Relaxed structures from a DFT study of the Σ77 (8-23)[11-2] symmetric tilt grain boundary in diamond-cubic Si

They can include metastable forms and reference structures, such as a clean host or a free molecule. Learned potentials proposed many of the starting structures, and made any amorphous part.

The cleaved cell (Si204, net moment 0.7 μB), relaxed in r2SCAN:
204
Lattice="6.6678 0 0 -2.2226 19.5033 0 0 0 45.1465" pbc="T T F"
Si 1.047 9.386 6.545
Si 2.319 7.436 6.933
Si 1.578 2.031 7.048
Si 0.726 5.896 7.241
Si 3.802 1.987 7.452
Si 0.452 17.92 7.503
Si 2.261 19.252 7.619
Si 1.539 14.142 7.761
Si -0.216 7.849 8.034
Si 4.403 11.796 8.093
Si 3.775 14.026 8.062
Si 2.458 10.476 8.219
Si 0.715 3.828 8.301
Si 4.052 7.216 8.493
Si 1.704 0.254 8.614
Si 5.124 3.33 8.814
Si 0.651 16.011 8.889
Si 3.953 19.114 9.169
Si 1.541 12.363 9.304
Si -1.574 15.387 9.419
Si 3.971 5.178 9.77
Si 2.863 8.802 9.791
Si -0.688 11.724 9.825
Si 0.631 8.13 10.207
Si 5.005 1.397 10.25
Si 1.761 4.464 10.327
Si 3.899 17.141 10.471
Si 2.764 0.748 10.671
Si 4.941 13.531 10.923
Si 1.674 16.531 10.954
Si -0.542 9.877 11.28
Si 2.704 12.861 11.331
Si 0.613 6.183 11.486
Si 1.704 2.556 11.74
Si 3.92 9.29 11.811
Si 5.028 5.598 11.863
Si 0.576 18.325 12.036
Si 6.155 1.917 12.256
Si 1.635 14.655 12.395
Si -1.644 17.667 12.499
Si 2.778 11.065 12.863
Si -0.577 14.047 12.922
Si 3.926 7.325 13.071
Si 5.002 3.707 13.262
Si 0.56 10.415 13.3
Si 1.706 6.686 13.52
Si 3.92 19.45 13.572
Si 2.798 3.042 13.76
Si -1.679 15.815 13.983
Si 1.694 18.829 14.052
Si -0.578 12.197 14.369
Si 2.765 15.156 14.402
Si 0.58 8.452 14.618
Si 1.712 4.789 14.904
Si 3.876 11.575 14.899
Si 2.806 1.114 15.105
Si 5.021 7.844 15.096
Si 6.127 4.217 15.265
Si 1.671 16.925 15.451
Si 0.599 0.441 15.582
Si 2.744 13.38 15.959
Si -0.536 16.306 16.002
Si 3.893 9.608 16.22
Si 0.507 12.721 16.39
Si 6.143 2.263 16.532
Si 5.037 5.943 16.468
Si 1.677 8.939 16.649
Si 2.834 5.271 16.935
Si 3.948 1.642 17.085
Si -1.63 18.081 17.059
Si 2.807 17.413 17.439
Si 0.496 10.729 17.638
Si -0.58 14.498 17.551
Si 1.704 7.013 18.046
Si 3.823 13.953 18.01
Si 2.889 3.345 18.299
Si 4.972 10.096 18.273
Si 1.724 19.215 18.387
Si 0.616 2.793 18.477
Si -0.53 6.445 18.501
Si -0.404 18.594 19.029
Si 2.697 15.783 19.156
Si 3.827 11.952 19.252
Si 1.595 11.225 19.601
Si 0.484 15.046 19.648
Si -0.474 4.449 19.713
Si 4.962 8.134 19.694
Si 0.625 0.91 19.792
Si 2.767 7.379 20.124
Si 4.113 3.655 20.347
Si 3.024 19.416 20.268
Si -0.645 16.925 20.716
Si 0.564 12.964 20.849
Si 1.549 9.256 20.913
Si 3.624 17.189 20.944
Si 4.965 12.479 21.235
Si 2.908 5.352 21.5
Si 4.9 1.772 21.688
Si 0.814 4.299 21.658
Si -0.593 8.681 21.724
Si 0.636 1.929 21.884
Si 4.875 10.52 22.51
Si 2.58 10.193 22.716
Si 1.801 12.476 22.829
Si 0.248 17.553 22.853
Si 3.891 13.519 23.107
Si 2.644 17.314 23.145
Si 1.806 0.436 23.333
Si 3.865 1.474 23.738
Si 0.428 5.273 23.746
Si -0.178 7.611 23.824
Si 2.789 5.331 23.924
Si 3.773 15.57 24.306
Si 5.032 11.887 24.39
Si 1.735 8.901 24.474
Si -0.666 16.326 24.741
Si 2.847 19.186 24.672
Si 0.566 12.505 24.799
Si 3.841 3.482 24.991
Si 0.568 0.333 25.296
Si 2.975 7.153 25.397
Si 6.057 4.124 25.512
Si 5.17 7.738 25.833
Si 1.621 10.728 25.934
Si 0.516 14.554 25.91
Si 3.87 11.334 26.323
Si 2.764 15.072 26.399
Si -0.576 18.06 26.351
Si 0.555 2.337 26.542
Si 1.682 18.689 26.692
Si 2.777 2.958 27.03
Si -0.503 5.952 26.995
Si 5.061 9.582 27.323
Si 1.748 6.587 27.373
Si 3.858 13.321 27.574
Si 2.787 16.948 27.832
Si 0.555 10.24 27.917
Si -0.574 13.983 27.951
Si 3.899 1.142 28.053
Si -1.675 17.578 28.357
Si 2.828 4.825 28.481
Si 6.111 1.808 28.565
Si 1.704 8.422 28.875
Si 5.041 5.452 29.005
Si 0.536 12.232 29.13
Si 3.92 9.072 29.325
Si -0.562 15.81 29.42
Si 2.762 12.824 29.603
Si 0.555 0.038 29.66
Si 1.665 16.454 29.857
Si 6.153 3.659 30.047
Si 2.79 0.655 30.086
Si 5.037 7.319 30.432
Si 1.707 4.327 30.495
Si 3.889 11.032 30.665
Si 0.598 7.919 30.895
Si 2.744 14.702 31.015
Si -0.567 11.69 31.13
Si 1.66 18.398 31.198
Si -1.682 15.285 31.414
Si 2.831 2.541 31.507
Si 3.884 19.033 31.676
Si 1.721 6.153 32.005
Si 5.037 3.148 32.074
Si 0.583 9.902 32.168
Si 3.938 6.832 32.453
Si -0.593 13.542 32.567
Si 2.782 10.538 32.693
Si -1.691 17.229 32.7
Si 1.613 14.202 33.044
Si 6.163 1.377 33.166
Si 0.511 17.873 33.188
Si 1.738 2.074 33.526
Si 5.072 5.034 33.501
Si 3.924 8.779 33.79
Si 0.625 5.602 34.047
Si 2.713 12.416 34.136
Si -0.506 9.419 34.19
Si 1.57 16.16 34.373
Si 2.772 0.263 34.569
Si 4.948 13 34.568
Si 3.847 16.69 34.673
Si 1.806 3.818 35.14
Si 4.97 0.766 35.168
Si 0.597 7.621 35.258
Si 4.048 4.592 35.596
Si -0.548 11.276 35.663
Si 2.791 8.263 35.797
Si -1.688 14.944 35.85
Si 5.462 2.778 36.186
Si 1.643 12.078 36.222
Si 3.864 18.434 36.216
Si 0.412 15.829 36.423
Si 1.459 0.268 36.492
Si 4.009 6.583 36.943
Si 0.901 2.599 37.011
Si -0.701 7.844 37.205
Si 2.541 10.1 37.284
Si 5.098 10.126 37.472
Si 3.363 15.341 37.451
Si -0.753 17.703 37.547
Si 1.487 14.058 37.675
Si 3.704 17.503 38.418
Si 0.429 9.357 38.601
